Relaxed structures: Fm-3m SrCl2(111) on P63/mmc MoS2(0001)

3 cells of SrCl2(111) on 7 of MoS2(0001), with [1-21] along [5-4-10]; the film is strained by −1.5% and −1.5% in the plane and +2.1% along its normal. The learned potential PET-MAD placed the film on the substrate, for up to three pairs of terminations. DFT then relaxed up to 6 Å on each side of the interface, with the rest of the substrate held and the rest of the film rigid, and the same atoms of each slab alone.

The interface (30 Cl, 28 Mo, 56 S and 15 Sr atoms), relaxed in r2SCAN+rVV10:
129
Lattice="-1.5874 8.2483 0 -6.3495 -5.4989 0 0 0 57.6" pbc="T T F"
S -6.351 -1.832 7.11
S -3.176 -1.832 7.11
S -4.763 0.918 7.11
S -1.589 0.918 7.11
S -6.351 3.667 7.11
S -3.176 3.667 7.11
S -1.589 6.417 7.11
Mo -6.352 -3.666 8.665
Mo -4.764 -0.916 8.665
Mo -1.59 -0.916 8.665
Mo -6.352 1.833 8.665
Mo -3.177 1.833 8.665
Mo -4.764 4.583 8.665
Mo -1.59 4.583 8.665
S -6.352 -1.831 10.221
S -3.177 -1.831 10.221
S -4.764 0.918 10.221
S -1.589 0.918 10.221
S -6.352 3.668 10.221
S -3.177 3.668 10.221
S -1.589 6.417 10.221
S -6.349 -3.666 13.271
S -4.762 -0.916 13.271
S -1.587 -0.916 13.271
S -6.349 1.833 13.271
S -3.175 1.833 13.271
S -4.762 4.582 13.271
S -1.587 4.582 13.271
Mo -6.349 -1.833 14.826
Mo -3.175 -1.833 14.826
Mo -4.762 0.916 14.826
Mo -1.587 0.916 14.826
Mo -6.349 3.666 14.826
Mo -3.175 3.666 14.826
Mo -1.587 6.415 14.826
S -6.349 -3.666 16.382
S -4.762 -0.916 16.382
S -1.587 -0.916 16.382
S -6.349 1.833 16.382
S -3.175 1.833 16.382
S -4.762 4.582 16.382
S -1.587 4.582 16.382
S -6.349 -1.833 19.472
S -3.175 -1.833 19.472
S -4.762 0.916 19.472
S -1.587 0.916 19.472
S -6.349 3.666 19.472
S -3.175 3.666 19.472
S -1.587 6.415 19.472
Mo -6.349 -3.666 21.027
Mo -4.762 -0.916 21.027
Mo -1.587 -0.916 21.027
Mo -6.349 1.833 21.027
Mo -3.175 1.833 21.027
Mo -4.762 4.582 21.027
Mo -1.587 4.582 21.027
S -6.349 -1.833 22.583
S -3.175 -1.833 22.583
S -4.762 0.916 22.583
S -1.587 0.916 22.583
S -6.349 3.666 22.583
S -3.175 3.666 22.583
S -1.587 6.415 22.583
S -6.339 -3.663 25.645
S -4.765 -0.919 25.634
S -1.579 -0.923 25.636
S -6.353 1.835 25.644
S -3.167 1.839 25.635
S -4.757 4.574 25.644
S -1.583 4.582 25.655
Mo -6.345 -1.834 27.205
Mo -3.173 -1.835 27.185
Mo -4.757 0.917 27.183
Mo -1.582 0.913 27.185
Mo -6.345 3.664 27.203
Mo -3.171 3.663 27.205
Mo -1.584 6.414 27.206
S -4.75 -0.906 28.735
S -1.597 -0.916 28.737
S -3.166 1.819 28.736
S -6.351 -3.671 28.756
S -6.338 1.829 28.755
S -4.759 4.588 28.756
S -1.583 4.581 28.77
Cl -5.249 -1.849 31.924
Cl -3.663 2.778 31.924
Cl -2.039 7.341 31.918
Sr -3.121 0.007 33.019
Sr -6.296 3.673 33.024
Sr -1.534 4.59 33.012
Cl -5.76 0.917 34.042
Cl -1.015 1.836 34.043
Cl -4.177 5.517 34.043
Cl -3.122 0.01 36.031
Cl -6.296 3.675 36.026
Cl -1.534 4.592 36.027
Sr -5.767 0.926 37.072
Sr -1.005 1.842 37.072
Sr -4.18 5.508 37.072
Cl -5.237 -1.823 38.118
Cl -3.65 2.759 38.118
Cl -2.063 7.342 38.118
Cl -5.767 0.926 40.13
Cl -1.004 1.842 40.13
Cl -4.179 5.508 40.13
Sr -5.238 -1.823 41.176
Sr -3.651 2.759 41.176
Sr -2.063 7.341 41.176
Cl -3.121 0.01 42.222
Cl -6.296 3.676 42.222
Cl -1.534 4.592 42.222
Cl -5.238 -1.824 44.234
Cl -3.65 2.759 44.234
Cl -2.063 7.341 44.234
Sr -3.121 0.009 45.281
Sr -6.296 3.675 45.281
Sr -1.534 4.592 45.281
Cl -5.765 0.928 46.32
Cl -1.003 1.845 46.32
Cl -4.178 5.51 46.32
Cl -3.127 0.003 48.316
Cl -6.301 3.669 48.316
Cl -1.539 4.585 48.316
Sr -5.769 0.922 49.358
Sr -1.006 1.838 49.358
Sr -4.181 5.504 49.358
Cl -5.243 -1.831 50.508
Cl -3.656 2.752 50.508
Cl -2.069 7.334 50.508

The strained slab of Fm-3m SrCl2(111) alone (30 Cl and 15 Sr atoms), relaxed in r2SCAN+rVV10:
45
Lattice="-1.5874 8.2483 0 -6.3495 -5.4989 0 0 0 32" pbc="T T F"
Cl -5.238 -1.823 6.67
Cl -3.65 2.759 6.67
Cl -2.063 7.341 6.67
Sr -3.122 0.01 7.817
Sr -6.297 3.676 7.817
Sr -1.535 4.592 7.817
Cl -5.767 0.926 8.858
Cl -1.005 1.843 8.858
Cl -4.18 5.509 8.858
Cl -3.121 0.011 10.854
Cl -6.296 3.676 10.854
Cl -1.534 4.593 10.854
Sr -5.767 0.927 11.894
Sr -1.005 1.844 11.894
Sr -4.179 5.51 11.894
Cl -5.237 -1.822 12.94
Cl -3.65 2.76 12.94
Cl -2.063 7.343 12.94
Cl -5.766 0.927 14.952
Cl -1.004 1.843 14.952
Cl -4.179 5.509 14.952
Sr -5.238 -1.822 15.998
Sr -3.65 2.76 15.998
Sr -2.063 7.342 15.998
Cl -3.121 0.011 17.045
Cl -6.296 3.677 17.045
Cl -1.533 4.593 17.045
Cl -5.237 -1.823 19.057
Cl -3.65 2.76 19.057
Cl -2.063 7.342 19.057
Sr -3.121 0.011 20.103
Sr -6.296 3.677 20.103
Sr -1.534 4.593 20.103
Cl -5.765 0.929 21.143
Cl -1.003 1.846 21.143
Cl -4.178 5.511 21.143
Cl -3.126 0.004 23.139
Cl -6.301 3.67 23.139
Cl -1.539 4.586 23.139
Sr -5.769 0.923 24.181
Sr -1.006 1.839 24.181
Sr -4.181 5.505 24.181
Cl -5.243 -1.829 25.33
Cl -3.656 2.753 25.33
Cl -2.069 7.335 25.33
